Relaxed surfaces of BaB2S3O13 (Pnma)

Miller indices refer to the conventional cell with roughly a = 17.6 Å, b = 12.7 Å, c = 4.5 Å. A slab's termination, or an adsorbate's site, needn't be the most stable one. Unless it was free, the lattice is the bulk crystal's, which may come from another functional.

A (010) slab (8 B, 4 Ba, 52 O and 12 S atoms), relaxed in RPBE:
76
Lattice="4.5916 0 0 0 17.8902 0 0 0 29.8113" pbc="T T F"
O 2.428 5.742 7.934
O 4.459 14.687 7.934
S 2.099 6.019 9.3
O 0.63 6.578 9.337
S 0.197 14.964 9.3
O 1.666 15.523 9.337
O 2.935 7.201 9.892
O 3.953 16.146 9.892
O 2.175 4.862 10.237
O 0.121 13.807 10.237
O 0.065 8.759 10.332
O 2.231 17.704 10.332
B 4.377 7.254 10.375
B 2.51 16.199 10.375
S 1.723 0.667 11.511
O 0.279 0.814 11.476
O 2.374 1.99 11.485
S 0.573 9.612 11.511
O 2.017 9.759 11.476
O 4.514 10.935 11.485
Ba 4.527 3.744 11.734
O 4.559 6.688 11.684
Ba 2.36 12.689 11.734
O 2.329 15.633 11.684
O 0.127 8.874 12.805
O 2.169 17.819 12.805
B 4.425 7.404 12.899
B 2.462 16.349 12.899
O 2.256 5.07 13.207
O 0.04 14.015 13.207
O 2.994 7.421 13.487
O 3.894 16.366 13.487
O 0.685 6.817 14.016
O 1.611 15.762 14.016
S 2.138 6.267 14.055
S 0.158 15.213 14.055
O 0.142 2.895 14.349
O 2.154 11.841 14.349
O 2.437 6.05 15.463
O 4.45 14.995 15.463
O 2.981 2.128 15.795
S 4.434 2.678 15.757
O 3.907 11.073 15.795
S 2.453 11.623 15.757
O 0.698 1.524 16.324
O 1.598 10.469 16.324
O 4.552 3.875 16.604
O 2.336 12.82 16.604
B 2.13 1.541 16.912
B 0.166 10.486 16.912
O 2.422 0.071 17.006
O 4.465 9.016 17.006
O 2.263 2.257 18.128
Ba 2.231 5.201 18.077
O 0.033 11.202 18.128
Ba 0.064 14.146 18.077
O 0.078 6.955 18.327
O 2.575 8.131 18.336
S 4.019 8.278 18.3
O 2.218 15.901 18.327
O 4.313 17.076 18.336
S 2.869 17.223 18.3
B 2.081 1.691 19.436
B 0.214 10.636 19.436
O 2.361 0.186 19.479
O 4.527 9.132 19.479
O 4.471 4.084 19.574
O 2.416 13.029 19.574
O 0.639 1.744 19.919
O 1.657 10.689 19.919
O 2.926 2.367 20.474
S 4.395 2.926 20.511
O 3.962 11.312 20.474
S 2.493 11.871 20.511
O 0.133 3.203 21.878
O 2.163 12.149 21.878

A (010) slab with H added as an adsorbate (16 B, 8 Ba, 1 H, 104 O and 24 S atoms, net moment 1 μB), relaxed in RPBE with the first 124 atoms held:
153
Lattice="9.1833 0 0 0 17.8902 0 0 0 29.8113" pbc="T T F"
O 2.428 5.742 6.684
O 7.02 5.742 6.684
O 4.459 14.687 6.684
O 9.051 14.687 6.684
S 2.099 6.019 8.05
S 6.69 6.019 8.05
S 0.197 14.964 8.05
S 4.789 14.964 8.05
O 0.63 6.578 8.087
O 5.221 6.578 8.087
O 1.666 15.523 8.087
O 6.258 15.523 8.087
O 2.935 7.201 8.642
O 7.526 7.201 8.642
O 3.953 16.146 8.642
O 8.544 16.146 8.642
O 2.175 4.862 8.987
O 6.767 4.862 8.987
O 0.121 13.807 8.987
O 4.712 13.807 8.987
B 4.377 7.254 9.125
B 8.969 7.254 9.125
O 0.065 8.759 9.082
O 4.656 8.759 9.082
B 2.51 16.199 9.125
B 7.102 16.199 9.125
O 2.231 17.704 9.082
O 6.823 17.704 9.082
O 0.279 0.814 10.226
O 4.871 0.814 10.226
O 2.374 1.99 10.235
O 6.965 1.99 10.235
O 2.017 9.759 10.226
O 6.608 9.759 10.226
O 4.514 10.935 10.235
O 9.105 10.935 10.235
S 1.723 0.667 10.261
S 6.314 0.667 10.261
S 0.573 9.612 10.261
S 5.165 9.612 10.261
O 4.559 6.688 10.434
O 9.15 6.688 10.434
O 2.329 15.633 10.434
O 6.92 15.633 10.434
Ba 4.527 3.744 10.484
Ba 9.119 3.744 10.484
Ba 2.36 12.689 10.484
Ba 6.952 12.689 10.484
B 4.425 7.404 11.649
B 9.017 7.404 11.649
O 0.127 8.874 11.555
O 4.718 8.874 11.555
B 2.462 16.349 11.649
B 7.054 16.349 11.649
O 2.169 17.819 11.555
O 6.761 17.819 11.555
O 2.256 5.07 11.957
O 6.847 5.07 11.957
O 0.04 14.015 11.957
O 4.632 14.015 11.957
O 2.994 7.421 12.237
O 7.585 7.421 12.237
O 3.894 16.366 12.237
O 8.485 16.366 12.237
S 2.138 6.267 12.805
S 6.73 6.267 12.805
O 0.685 6.817 12.766
O 5.276 6.817 12.766
S 0.158 15.213 12.805
S 4.749 15.213 12.805
O 1.611 15.762 12.766
O 6.203 15.762 12.766
O 0.142 2.895 13.099
O 4.733 2.895 13.099
O 2.154 11.841 13.099
O 6.746 11.841 13.099
O 2.437 6.05 14.213
O 7.029 6.05 14.213
O 4.45 14.995 14.213
O 9.042 14.995 14.213
O 2.981 2.128 14.545
O 7.572 2.128 14.545
S 4.434 2.678 14.507
S 9.026 2.678 14.507
O 3.907 11.073 14.545
O 8.499 11.073 14.545
S 2.453 11.623 14.507
S 7.045 11.623 14.507
O 0.698 1.524 15.074
O 5.29 1.524 15.074
O 1.598 10.469 15.074
O 6.189 10.469 15.074
O 4.552 3.875 15.354
O 9.143 3.875 15.354
O 2.336 12.82 15.354
O 6.927 12.82 15.354
B 2.13 1.541 15.662
B 6.721 1.541 15.662
B 0.166 10.486 15.662
B 4.758 10.486 15.662
O 2.422 0.071 15.756
O 7.014 0.071 15.756
O 4.465 9.016 15.756
O 9.057 9.016 15.756
Ba 2.231 5.201 16.827
Ba 6.823 5.201 16.827
Ba 0.064 14.146 16.827
Ba 4.656 14.146 16.827
O 2.263 2.257 16.878
O 6.855 2.257 16.878
O 0.033 11.202 16.878
O 4.625 11.202 16.878
O 0.078 6.955 17.077
O 4.669 6.955 17.077
O 2.575 8.131 17.086
O 7.166 8.131 17.086
S 4.019 8.278 17.05
S 8.61 8.278 17.05
O 2.218 15.901 17.077
O 6.81 15.901 17.077
O 4.313 17.076 17.086
O 8.904 17.076 17.086
S 2.869 17.223 17.05
S 7.461 17.223 17.05
O 2.341 0.183 18.225
O 6.967 0.183 18.231
B 2.107 1.699 18.192
B 6.697 1.7 18.194
O 8.973 4.121 18.219
O 4.527 9.133 18.23
O 9.118 9.133 18.23
B 0.213 10.636 18.185
B 4.805 10.636 18.185
O 4.491 4.066 18.332
O 2.414 13.031 18.33
O 7.005 13.03 18.33
O 5.25 1.725 18.67
O 0.688 1.814 18.739
O 1.657 10.69 18.672
O 6.249 10.689 18.672
O 2.984 2.312 19.23
O 7.505 2.381 19.228
O 3.962 11.314 19.225
O 8.554 11.314 19.225
S 4.43 2.904 19.262
S 9.023 3.049 19.263
S 2.493 11.871 19.263
S 7.084 11.871 19.264
O 1.059 4.033 20.305
O 4.751 3.185 20.633
O 2.165 12.146 20.631
O 6.756 12.146 20.632
H 1.359 3.442 21.025

A (010) slab with H added as an adsorbate (16 B, 8 Ba, 1 H, 104 O and 24 S atoms, net moment 1 μB), relaxed in RPBE with the first 124 atoms held:
153
Lattice="9.1833 0 0 0 17.8902 0 0 0 29.8113" pbc="T T F"
O 2.428 5.742 6.684
O 7.02 5.742 6.684
O 4.459 14.687 6.684
O 9.051 14.687 6.684
S 2.099 6.019 8.05
S 6.69 6.019 8.05
S 0.197 14.964 8.05
S 4.789 14.964 8.05
O 0.63 6.578 8.087
O 5.221 6.578 8.087
O 1.666 15.523 8.087
O 6.258 15.523 8.087
O 2.935 7.201 8.642
O 7.526 7.201 8.642
O 3.953 16.146 8.642
O 8.544 16.146 8.642
O 2.175 4.862 8.987
O 6.767 4.862 8.987
O 0.121 13.807 8.987
O 4.712 13.807 8.987
B 4.377 7.254 9.125
B 8.969 7.254 9.125
O 0.065 8.759 9.082
O 4.656 8.759 9.082
B 2.51 16.199 9.125
B 7.102 16.199 9.125
O 2.231 17.704 9.082
O 6.823 17.704 9.082
O 0.279 0.814 10.226
O 4.871 0.814 10.226
O 2.374 1.99 10.235
O 6.965 1.99 10.235
O 2.017 9.759 10.226
O 6.608 9.759 10.226
O 4.514 10.935 10.235
O 9.105 10.935 10.235
S 1.723 0.667 10.261
S 6.314 0.667 10.261
S 0.573 9.612 10.261
S 5.165 9.612 10.261
O 4.559 6.688 10.434
O 9.15 6.688 10.434
O 2.329 15.633 10.434
O 6.92 15.633 10.434
Ba 4.527 3.744 10.484
Ba 9.119 3.744 10.484
Ba 2.36 12.689 10.484
Ba 6.952 12.689 10.484
B 4.425 7.404 11.649
B 9.017 7.404 11.649
O 0.127 8.874 11.555
O 4.718 8.874 11.555
B 2.462 16.349 11.649
B 7.054 16.349 11.649
O 2.169 17.819 11.555
O 6.761 17.819 11.555
O 2.256 5.07 11.957
O 6.847 5.07 11.957
O 0.04 14.015 11.957
O 4.632 14.015 11.957
O 2.994 7.421 12.237
O 7.585 7.421 12.237
O 3.894 16.366 12.237
O 8.485 16.366 12.237
S 2.138 6.267 12.805
S 6.73 6.267 12.805
O 0.685 6.817 12.766
O 5.276 6.817 12.766
S 0.158 15.213 12.805
S 4.749 15.213 12.805
O 1.611 15.762 12.766
O 6.203 15.762 12.766
O 0.142 2.895 13.099
O 4.733 2.895 13.099
O 2.154 11.841 13.099
O 6.746 11.841 13.099
O 2.437 6.05 14.213
O 7.029 6.05 14.213
O 4.45 14.995 14.213
O 9.042 14.995 14.213
O 2.981 2.128 14.545
O 7.572 2.128 14.545
S 4.434 2.678 14.507
S 9.026 2.678 14.507
O 3.907 11.073 14.545
O 8.499 11.073 14.545
S 2.453 11.623 14.507
S 7.045 11.623 14.507
O 0.698 1.524 15.074
O 5.29 1.524 15.074
O 1.598 10.469 15.074
O 6.189 10.469 15.074
O 4.552 3.875 15.354
O 9.143 3.875 15.354
O 2.336 12.82 15.354
O 6.927 12.82 15.354
B 2.13 1.541 15.662
B 6.721 1.541 15.662
B 0.166 10.486 15.662
B 4.758 10.486 15.662
O 2.422 0.071 15.756
O 7.014 0.071 15.756
O 4.465 9.016 15.756
O 9.057 9.016 15.756
Ba 2.231 5.201 16.827
Ba 6.823 5.201 16.827
Ba 0.064 14.146 16.827
Ba 4.656 14.146 16.827
O 2.263 2.257 16.878
O 6.855 2.257 16.878
O 0.033 11.202 16.878
O 4.625 11.202 16.878
O 0.078 6.955 17.077
O 4.669 6.955 17.077
O 2.575 8.131 17.086
O 7.166 8.131 17.086
S 4.019 8.278 17.05
S 8.61 8.278 17.05
O 2.218 15.901 17.077
O 6.81 15.901 17.077
O 4.313 17.076 17.086
O 8.904 17.076 17.086
S 2.869 17.223 17.05
S 7.461 17.223 17.05
O 2.358 0.185 18.228
O 6.952 0.186 18.228
B 2.08 1.691 18.186
B 6.672 1.692 18.187
O 4.577 9.108 18.213
B 4.692 10.629 18.213
B 0.581 10.97 18.15
O 4.47 4.082 18.321
O 9.06 4.082 18.321
O 1.438 12.128 18.428
O 7.186 12.955 18.596
O 0.637 1.744 18.669
O 5.229 1.743 18.668
O 5.98 10.835 18.905
O 0.262 10.016 18.991
O 3.31 13.483 18.995
O 3.527 11.008 19.125
O 2.925 2.366 19.224
O 7.516 2.366 19.225
S 4.394 2.926 19.26
S 8.985 2.926 19.26
S 2.677 12.245 19.471
S 6.633 12.064 19.651
H 8.395 10.751 19.868
O 7.769 11.36 20.439
O 0.132 3.206 20.626
O 4.724 3.205 20.626
O 5.742 12.685 20.59
O 2.212 12.175 20.82

A (010) slab (16 B, 8 Ba, 104 O and 24 S atoms), relaxed in RPBE with the first 124 atoms held:
152
Lattice="9.1833 0 0 0 17.8902 0 0 0 29.8113" pbc="T T F"
O 2.428 5.742 6.684
O 7.02 5.742 6.684
O 4.459 14.687 6.684
O 9.051 14.687 6.684
S 2.099 6.019 8.05
S 6.69 6.019 8.05
S 0.197 14.964 8.05
S 4.789 14.964 8.05
O 0.63 6.578 8.087
O 5.221 6.578 8.087
O 1.666 15.523 8.087
O 6.258 15.523 8.087
O 2.935 7.201 8.642
O 7.526 7.201 8.642
O 3.953 16.146 8.642
O 8.544 16.146 8.642
O 2.175 4.862 8.987
O 6.767 4.862 8.987
O 0.121 13.807 8.987
O 4.712 13.807 8.987
B 4.377 7.254 9.125
B 8.969 7.254 9.125
O 0.065 8.759 9.082
O 4.656 8.759 9.082
B 2.51 16.199 9.125
B 7.102 16.199 9.125
O 2.231 17.704 9.082
O 6.823 17.704 9.082
O 0.279 0.814 10.226
O 4.871 0.814 10.226
O 2.374 1.99 10.235
O 6.965 1.99 10.235
O 2.017 9.759 10.226
O 6.608 9.759 10.226
O 4.514 10.935 10.235
O 9.105 10.935 10.235
S 1.723 0.667 10.261
S 6.314 0.667 10.261
S 0.573 9.612 10.261
S 5.165 9.612 10.261
O 4.559 6.688 10.434
O 9.15 6.688 10.434
O 2.329 15.633 10.434
O 6.92 15.633 10.434
Ba 4.527 3.744 10.484
Ba 9.119 3.744 10.484
Ba 2.36 12.689 10.484
Ba 6.952 12.689 10.484
B 4.425 7.404 11.649
B 9.017 7.404 11.649
O 0.127 8.874 11.555
O 4.718 8.874 11.555
B 2.462 16.349 11.649
B 7.054 16.349 11.649
O 2.169 17.819 11.555
O 6.761 17.819 11.555
O 2.256 5.07 11.957
O 6.847 5.07 11.957
O 0.04 14.015 11.957
O 4.632 14.015 11.957
O 2.994 7.421 12.237
O 7.585 7.421 12.237
O 3.894 16.366 12.237
O 8.485 16.366 12.237
S 2.138 6.267 12.805
S 6.73 6.267 12.805
O 0.685 6.817 12.766
O 5.276 6.817 12.766
S 0.158 15.213 12.805
S 4.749 15.213 12.805
O 1.611 15.762 12.766
O 6.203 15.762 12.766
O 0.142 2.895 13.099
O 4.733 2.895 13.099
O 2.154 11.841 13.099
O 6.746 11.841 13.099
O 2.437 6.05 14.213
O 7.029 6.05 14.213
O 4.45 14.995 14.213
O 9.042 14.995 14.213
O 2.981 2.128 14.545
O 7.572 2.128 14.545
S 4.434 2.678 14.507
S 9.026 2.678 14.507
O 3.907 11.073 14.545
O 8.499 11.073 14.545
S 2.453 11.623 14.507
S 7.045 11.623 14.507
O 0.698 1.524 15.074
O 5.29 1.524 15.074
O 1.598 10.469 15.074
O 6.189 10.469 15.074
O 4.552 3.875 15.354
O 9.143 3.875 15.354
O 2.336 12.82 15.354
O 6.927 12.82 15.354
B 2.13 1.541 15.662
B 6.721 1.541 15.662
B 0.166 10.486 15.662
B 4.758 10.486 15.662
O 2.422 0.071 15.756
O 7.014 0.071 15.756
O 4.465 9.016 15.756
O 9.057 9.016 15.756
Ba 2.231 5.201 16.827
Ba 6.823 5.201 16.827
Ba 0.064 14.146 16.827
Ba 4.656 14.146 16.827
O 2.263 2.257 16.878
O 6.855 2.257 16.878
O 0.033 11.202 16.878
O 4.625 11.202 16.878
O 0.078 6.955 17.077
O 4.669 6.955 17.077
O 2.575 8.131 17.086
O 7.166 8.131 17.086
S 4.019 8.278 17.05
S 8.61 8.278 17.05
O 2.218 15.901 17.077
O 6.81 15.901 17.077
O 4.313 17.076 17.086
O 8.904 17.076 17.086
S 2.869 17.223 17.05
S 7.461 17.223 17.05
B 0.259 10.568 18.084
O 2.357 0.192 18.229
O 6.956 0.194 18.23
B 2.085 1.69 18.186
B 6.676 1.69 18.186
O 4.584 9.112 18.21
O 9.136 9.173 18.24
B 4.597 10.656 18.21
O 7.065 12.908 18.249
O 4.47 4.088 18.307
O 9.061 4.095 18.307
O 2.088 13.081 18.388
O 0.638 1.756 18.67
O 5.232 1.751 18.671
O 3.142 10.892 18.849
O 5.652 11.019 19.101
O 2.928 2.376 19.221
O 7.519 2.382 19.221
O 0.765 11.133 19.221
S 4.396 2.935 19.254
S 8.987 2.939 19.254
O 4.953 13.388 19.347
S 2.197 11.973 19.356
S 6.181 12.547 19.412
O 0.135 3.235 20.615
O 4.726 3.229 20.617
O 2.303 12.277 20.744
O 6.855 12.452 20.679

A (010) slab with H2O added as an adsorbate (16 B, 8 Ba, 2 H, 105 O and 24 S atoms), relaxed in r2SCAN with the first 48 atoms held:
155
Lattice="8.8761 0 0 0 17.2831 0 0 0 29.4529" pbc="T T F"
O 2.325 5.733 6.668
O 6.764 5.734 6.669
O 4.329 14.37 6.677
O 8.768 14.372 6.676
S 1.979 5.948 8.02
S 6.417 5.948 8.02
S 0.238 14.588 8.028
S 4.676 14.586 8.028
O 0.516 6.431 8.082
O 4.955 6.43 8.083
O 1.7 15.071 8.089
O 6.139 15.067 8.09
O 2.745 7.121 8.654
O 7.183 7.12 8.655
O 3.91 15.761 8.66
O 8.347 15.762 8.66
O 2.102 4.785 8.91
O 6.541 4.784 8.909
O 0.114 13.426 8.918
O 4.551 13.424 8.919
B 4.167 7.133 9.118
B 8.605 7.134 9.118
O 0.082 8.589 9.112
O 4.521 8.588 9.111
B 2.488 15.774 9.124
B 6.925 15.773 9.124
O 2.135 17.229 9.116
O 6.569 17.228 9.115
S 1.608 0.744 10.296
S 6.046 0.744 10.295
O 0.179 0.828 10.273
O 4.617 0.829 10.275
O 2.202 2.07 10.267
O 6.641 2.07 10.263
S 0.607 9.386 10.292
S 5.045 9.386 10.292
O 2.037 9.469 10.271
O 6.475 9.47 10.271
O 0.013 10.712 10.265
O 4.451 10.712 10.264
Ba 4.335 3.739 10.357
Ba 8.773 3.739 10.358
O 4.346 6.545 10.399
O 8.784 6.545 10.399
Ba 2.32 12.381 10.366
Ba 6.758 12.381 10.366
O 2.31 15.187 10.405
O 6.747 15.187 10.406
O 0.123 8.663 11.547
O 4.559 8.663 11.546
O 2.092 0.022 11.551
O 6.533 0.023 11.55
B 4.197 7.228 11.617
B 8.644 7.227 11.618
B 2.45 15.87 11.623
B 6.889 15.871 11.623
O 2.14 4.932 11.825
O 6.571 4.939 11.793
O 0.076 13.58 11.806
O 4.516 13.582 11.806
O 2.794 7.254 12.166
O 7.232 7.257 12.157
O 3.856 15.898 12.175
O 8.295 15.897 12.174
S 2.003 6.072 12.716
S 6.44 6.072 12.69
O 0.562 6.578 12.706
O 5.002 6.578 12.704
S 0.211 14.711 12.705
S 4.65 14.712 12.706
O 1.65 15.218 12.71
O 6.088 15.221 12.711
O 0.079 2.831 12.889
O 4.567 2.807 12.883
O 2.09 11.49 12.89
O 6.521 11.495 12.89
O 2.34 5.815 14.084
O 6.789 5.798 14.054
O 4.31 14.434 14.071
O 8.747 14.434 14.071
O 2.776 2.077 14.256
O 7.201 2.098 14.309
S 4.218 2.576 14.255
S 8.648 2.588 14.268
O 3.863 10.699 14.253
O 8.302 10.717 14.252
S 2.427 11.211 14.256
S 6.862 11.22 14.255
O 0.566 1.403 14.803
O 5 1.401 14.83
O 1.628 10.028 14.785
O 6.072 10.033 14.789
O 4.355 3.732 15.121
O 8.81 3.732 15.142
O 2.294 12.341 15.157
O 6.725 12.351 15.155
B 1.978 1.426 15.34
B 0.224 10.06 15.338
B 4.669 10.056 15.343
B 6.405 1.422 15.384
O 4.32 8.621 15.425
O 8.734 8.63 15.411
O 2.332 17.267 15.399
O 6.771 17.27 15.427
Ba 6.531 4.907 16.537
O 2.128 2.093 16.566
O 6.54 2.077 16.622
O 0.086 10.746 16.557
O 4.526 10.746 16.559
Ba 0.095 13.539 16.586
Ba 4.529 13.54 16.59
S 2.822 16.534 16.643
Ba 2.102 4.934 16.688
O 4.408 6.585 16.731
O 8.834 6.582 16.692
O 2.388 7.839 16.683
O 6.818 7.836 16.693
S 3.816 7.911 16.68
S 8.248 7.909 16.668
O 2.23 15.207 16.664
O 6.667 15.196 16.669
O 8.689 16.443 16.684
O 4.251 16.454 16.666
S 7.259 16.523 16.664
O 2.298 0.036 17.834
B 1.96 1.491 17.836
O 8.781 8.706 17.847
B 0.261 10.157 17.838
B 4.697 10.164 17.843
O 6.735 0.009 17.864
B 6.38 1.46 17.89
O 4.334 8.715 17.861
O 4.373 3.773 17.979
O 8.666 3.801 17.966
O 2.312 12.515 18.053
O 6.761 12.51 18.051
O 0.538 1.506 18.319
O 1.684 10.174 18.307
O 6.118 10.175 18.313
O 4.984 1.461 18.409
O 7.195 2.132 18.944
O 2.752 2.177 18.879
S 4.204 2.677 18.933
S 8.623 2.679 18.904
O 3.911 10.881 18.873
O 8.35 10.866 18.874
S 6.888 11.348 18.94
S 2.444 11.35 18.939
O 2.052 5.134 19.468
H 1.444 4.567 19.97
H 2.797 5.286 20.056
O 0.153 3 20.23
O 4.508 2.987 20.282
O 2.101 11.56 20.293
O 6.548 11.563 20.294

A (010) slab with H2O added as an adsorbate (16 B, 8 Ba, 2 H, 105 O and 24 S atoms), relaxed in r2SCAN with the first 48 atoms held:
155
Lattice="8.8761 0 0 0 17.2831 0 0 0 29.4529" pbc="T T F"
O 2.325 5.733 6.668
O 6.764 5.734 6.669
O 4.329 14.37 6.677
O 8.768 14.372 6.676
S 1.979 5.948 8.02
S 6.417 5.948 8.02
S 0.238 14.588 8.028
S 4.676 14.586 8.028
O 0.516 6.431 8.082
O 4.955 6.43 8.083
O 1.7 15.071 8.089
O 6.139 15.067 8.09
O 2.745 7.121 8.654
O 7.183 7.12 8.655
O 3.91 15.761 8.66
O 8.347 15.762 8.66
O 2.102 4.785 8.91
O 6.541 4.784 8.909
O 0.114 13.426 8.918
O 4.551 13.424 8.919
B 4.167 7.133 9.118
B 8.605 7.134 9.118
O 0.082 8.589 9.112
O 4.521 8.588 9.111
B 2.488 15.774 9.124
B 6.925 15.773 9.124
O 2.135 17.229 9.116
O 6.569 17.228 9.115
S 1.608 0.744 10.296
S 6.046 0.744 10.295
O 0.179 0.828 10.273
O 4.617 0.829 10.275
O 2.202 2.07 10.267
O 6.641 2.07 10.263
S 0.607 9.386 10.292
S 5.045 9.386 10.292
O 2.037 9.469 10.271
O 6.475 9.47 10.271
O 0.013 10.712 10.265
O 4.451 10.712 10.264
Ba 4.335 3.739 10.357
Ba 8.773 3.739 10.358
O 4.346 6.545 10.399
O 8.784 6.545 10.399
Ba 2.32 12.381 10.366
Ba 6.758 12.381 10.366
O 2.31 15.187 10.405
O 6.747 15.187 10.406
O 6.533 0.023 11.55
O 0.123 8.663 11.547
O 4.558 8.663 11.545
O 2.092 0.022 11.551
B 4.198 7.227 11.618
B 8.644 7.227 11.618
B 2.45 15.87 11.623
B 6.888 15.871 11.623
O 2.139 4.932 11.821
O 6.571 4.939 11.791
O 0.076 13.579 11.808
O 4.515 13.581 11.807
O 2.795 7.253 12.167
O 7.233 7.256 12.159
O 3.855 15.898 12.175
O 8.294 15.897 12.175
S 2.004 6.07 12.715
S 6.441 6.071 12.689
O 0.563 6.578 12.706
O 5.003 6.578 12.703
S 0.211 14.711 12.707
S 4.649 14.712 12.706
O 1.649 15.219 12.71
O 6.087 15.221 12.711
O 0.09 2.824 12.887
O 4.571 2.816 12.89
O 2.096 11.492 12.893
O 6.528 11.497 12.894
O 2.34 5.81 14.082
O 6.788 5.794 14.053
O 4.309 14.435 14.072
O 8.748 14.435 14.073
O 2.783 2.069 14.26
O 7.209 2.091 14.305
S 4.223 2.574 14.261
S 8.654 2.583 14.266
O 3.87 10.707 14.26
O 8.309 10.722 14.259
S 2.432 11.215 14.26
S 6.868 11.223 14.26
O 0.572 1.399 14.806
O 5.008 1.396 14.828
O 1.636 10.032 14.792
O 6.078 10.037 14.795
O 4.356 3.723 15.136
O 8.812 3.73 15.138
O 2.298 12.348 15.159
O 6.73 12.356 15.158
B 1.981 1.422 15.345
B 0.23 10.063 15.345
B 4.673 10.06 15.348
B 6.412 1.419 15.382
O 4.324 8.626 15.427
O 8.742 8.633 15.416
O 2.334 17.264 15.411
O 6.779 17.267 15.43
Ba 6.539 4.911 16.54
O 2.131 2.095 16.57
O 6.549 2.077 16.619
O 0.093 10.747 16.564
O 4.531 10.748 16.565
Ba 0.103 13.538 16.591
Ba 4.537 13.541 16.593
Ba 2.106 4.932 16.686
O 4.414 6.586 16.727
O 8.84 6.583 16.695
O 2.393 7.841 16.688
O 6.824 7.837 16.694
S 3.822 7.912 16.681
S 8.254 7.911 16.671
O 2.237 15.211 16.688
O 6.676 15.196 16.678
O 8.697 16.448 16.693
S 2.831 16.536 16.655
O 4.261 16.454 16.669
S 7.267 16.524 16.669
O 2.317 0.046 17.846
B 1.971 1.498 17.843
B 0.267 10.157 17.845
B 4.703 10.162 17.849
O 6.739 0.012 17.867
B 6.387 1.463 17.887
O 4.343 8.713 17.863
O 8.785 8.706 17.852
O 4.39 3.786 17.988
O 8.68 3.796 17.953
O 2.322 12.511 18.052
O 6.769 12.509 18.051
O 0.55 1.505 18.333
O 1.689 10.172 18.314
O 6.124 10.174 18.318
O 4.989 1.467 18.403
O 7.202 2.137 18.941
O 2.76 2.197 18.881
S 4.218 2.685 18.937
S 8.631 2.683 18.901
O 3.916 10.875 18.88
O 8.356 10.865 18.88
S 2.451 11.349 18.943
S 6.894 11.348 18.943
O 2.006 5.175 19.452
H 1.414 4.58 19.938
H 2.735 5.347 20.055
O 0.151 3.018 20.227
O 4.525 2.984 20.287
O 2.106 11.566 20.295
O 6.552 11.567 20.296

A (010) slab with NH3 added as an adsorbate (16 B, 8 Ba, 3 H, 1 N, 104 O and 24 S atoms), relaxed in r2SCAN with the first 48 atoms held:
156
Lattice="8.8761 0 0 0 17.2831 0 0 0 29.4529" pbc="T T F"
O 2.325 5.733 6.668
O 6.764 5.734 6.669
O 4.329 14.37 6.677
O 8.768 14.372 6.676
S 1.979 5.948 8.02
S 6.417 5.948 8.02
S 0.238 14.588 8.028
S 4.676 14.586 8.028
O 0.516 6.431 8.082
O 4.955 6.43 8.083
O 1.7 15.071 8.089
O 6.139 15.067 8.09
O 2.745 7.121 8.654
O 7.183 7.12 8.655
O 3.91 15.761 8.66
O 8.347 15.762 8.66
O 2.102 4.785 8.91
O 6.541 4.784 8.909
O 0.114 13.426 8.918
O 4.551 13.424 8.919
B 4.167 7.133 9.118
B 8.605 7.134 9.118
O 0.082 8.589 9.112
O 4.521 8.588 9.111
B 2.488 15.774 9.124
B 6.925 15.773 9.124
O 2.135 17.229 9.116
O 6.569 17.228 9.115
S 1.608 0.744 10.296
S 6.046 0.744 10.295
O 0.179 0.828 10.273
O 4.617 0.829 10.275
O 2.202 2.07 10.267
O 6.641 2.07 10.263
S 0.607 9.386 10.292
S 5.045 9.386 10.292
O 2.037 9.469 10.271
O 6.475 9.47 10.271
O 0.013 10.712 10.265
O 4.451 10.712 10.264
Ba 4.335 3.739 10.357
Ba 8.773 3.739 10.358
O 4.346 6.545 10.399
O 8.784 6.545 10.399
Ba 2.32 12.381 10.366
Ba 6.758 12.381 10.366
O 2.31 15.187 10.405
O 6.747 15.187 10.406
O 0.122 8.663 11.547
O 4.558 8.663 11.546
O 2.091 0.021 11.551
O 6.532 0.022 11.55
B 4.197 7.227 11.617
B 8.644 7.226 11.618
B 2.449 15.87 11.624
B 6.887 15.87 11.624
O 2.137 4.933 11.818
O 6.568 4.938 11.793
O 0.074 13.58 11.808
O 4.513 13.581 11.806
O 2.794 7.254 12.165
O 7.232 7.255 12.16
O 3.854 15.898 12.177
O 8.292 15.897 12.178
S 2.003 6.07 12.713
S 6.439 6.071 12.691
O 0.562 6.578 12.706
O 5.002 6.579 12.704
S 0.209 14.711 12.708
S 4.647 14.711 12.707
O 1.648 15.217 12.71
O 6.085 15.219 12.711
O 0.075 2.842 12.896
O 4.552 2.814 12.886
O 2.079 11.498 12.9
O 6.519 11.502 12.9
O 2.341 5.81 14.079
O 6.786 5.793 14.055
O 4.306 14.432 14.072
O 8.747 14.434 14.074
O 2.771 2.061 14.259
O 7.196 2.08 14.3
S 4.21 2.568 14.257
S 8.638 2.581 14.271
O 3.854 10.719 14.267
O 8.294 10.724 14.269
S 2.415 11.225 14.266
S 6.854 11.228 14.267
O 0.56 1.394 14.797
O 4.996 1.387 14.817
O 1.622 10.041 14.801
O 6.062 10.043 14.8
O 4.349 3.713 15.135
O 8.787 3.716 15.159
O 2.279 12.358 15.165
O 6.717 12.36 15.166
B 1.965 1.424 15.346
B 6.397 1.416 15.378
O 4.306 8.633 15.423
O 8.731 8.636 15.427
B 0.217 10.069 15.354
B 4.656 10.067 15.353
O 2.312 17.264 15.431
O 6.761 17.263 15.435
Ba 6.53 4.907 16.547
O 2.11 2.106 16.564
O 6.529 2.079 16.612
O 4.514 10.749 16.573
O 0.078 10.75 16.576
Ba 0.085 13.548 16.597
Ba 4.515 13.549 16.596
Ba 2.103 4.926 16.68
O 4.408 6.587 16.71
O 8.827 6.588 16.709
O 2.382 7.838 16.689
O 6.809 7.841 16.698
S 3.81 7.91 16.674
S 8.238 7.914 16.679
O 2.211 15.225 16.729
O 6.652 15.198 16.689
O 8.671 16.449 16.713
S 2.808 16.549 16.683
O 4.238 16.461 16.692
S 7.241 16.526 16.681
B 1.942 1.527 17.844
O 6.705 0.019 17.872
O 2.303 0.075 17.867
B 6.361 1.472 17.883
O 4.332 8.707 17.861
O 8.766 8.709 17.864
B 0.248 10.16 17.856
B 4.687 10.158 17.853
O 4.378 3.818 17.993
O 8.659 3.835 18.029
O 2.308 12.506 18.061
O 6.748 12.509 18.06
O 0.52 1.528 18.321
O 1.669 10.169 18.329
O 6.108 10.172 18.324
O 4.953 1.488 18.389
O 7.166 2.143 18.935
O 2.727 2.253 18.871
S 4.199 2.711 18.933
S 8.6 2.687 18.937
O 3.899 10.864 18.889
O 8.337 10.867 18.891
S 2.437 11.346 18.953
S 6.874 11.348 18.951
N 2.072 5.57 19.502
H 1.543 6.41 19.709
H 2.986 5.715 19.914
H 1.634 4.824 20.041
O 0.098 2.95 20.279
O 4.51 2.999 20.283
O 2.095 11.563 20.306
O 6.529 11.565 20.304
